Relaxed crystal structures

Ga4Al2O9 (P-3c1), relaxed in r2SCAN+rVV10:
{"group": "P-3c1", "cell": {"a": 4.902, "c": 13.265}, "sites": [["Ga", "4d", "1/3", "2/3", 0.0229], ["Ga", "4d", "1/3", "2/3", 0.312], ["Al", "4c", 0, 0, 0.148], ["O", "6f", 0.2949, 0, 0.25], ["O", "12g", 0.0288, 0.3518, 0.9153]]}

Ga4Al2O9 (C2/m), relaxed in r2SCAN+rVV10:
{"group": "C2/m", "cell": {"a": 12.044, "b": 8.935, "c": 5.74, "beta": 104.11}, "sites": [["Ga", "4i", 0.0903, 0, 0.7982], ["Ga", "8j", 0.0922, 0.3304, 0.7952], ["Ga", "4i", 0.1587, 0.5, 0.3116], ["Al", "8j", 0.1603, 0.1653, 0.3192], ["O", "4i", 0.1656, 0, 0.1173], ["O", "8j", 0.1658, 0.3269, 0.1132], ["O", "4i", 0.1717, 0, 0.5583], ["O", "8j", 0.1755, 0.3286, 0.5625], ["O", "4i", 0.9953, 0.5, 0.2552], ["O", "8j", 1.0016, 0.1661, 0.2587]]}

ZnSb2O6 (P42/mnm), relaxed in r2SCAN+rVV10:
{"group": "P4_2/mnm", "cell": {"a": 4.666, "c": 9.285}, "sites": [["Zn", "2a", 0, 0, 0], ["Sb", "4e", 0, 0, 0.3323], ["O", "4f", 0.3105, 0.3105, 0], ["O", "8j", 0.3008, 0.3008, 0.327]]}
